Relaxed crystal structures

Hf2TaC3 (Immm), relaxed in r2SCAN:
{"group": "Immm", "cell": {"a": 3.232, "b": 4.571, "c": 9.713}, "sites": [["Ta", "2a", 0, 0, 0], ["Hf", "4i", 0, 0, 0.3329], ["C", "2d", 0.5, 0, 0.5], ["C", "4j", 0.5, 0, 0.1619]]}

Hf2TaC3 (I4/mmm), relaxed in r2SCAN:
{"group": "I4/mmm", "cell": {"a": 3.238, "c": 13.699}, "sites": [["Ta", "2a", 0, 0, 0], ["Hf", "4e", 0, 0, 0.3339], ["C", "2b", 0, 0, 0.5], ["C", "4e", 0, 0, 0.1631]]}

HfTa2C3 (P4/nmm), relaxed in r2SCAN:
{"group": "P4/nmm", "origin": 2, "cell": {"a": 3.195, "c": 13.549}, "sites": [["Hf", "2c", 0.25, 0.25, 0.085], ["Ta", "2c", 0.25, 0.25, 0.4183], ["Ta", "2c", 0.25, 0.25, 0.7475], ["C", "2c", 0.25, 0.25, 0.2544], ["C", "2c", 0.25, 0.25, 0.5826], ["C", "2c", 0.25, 0.25, 0.912]]}
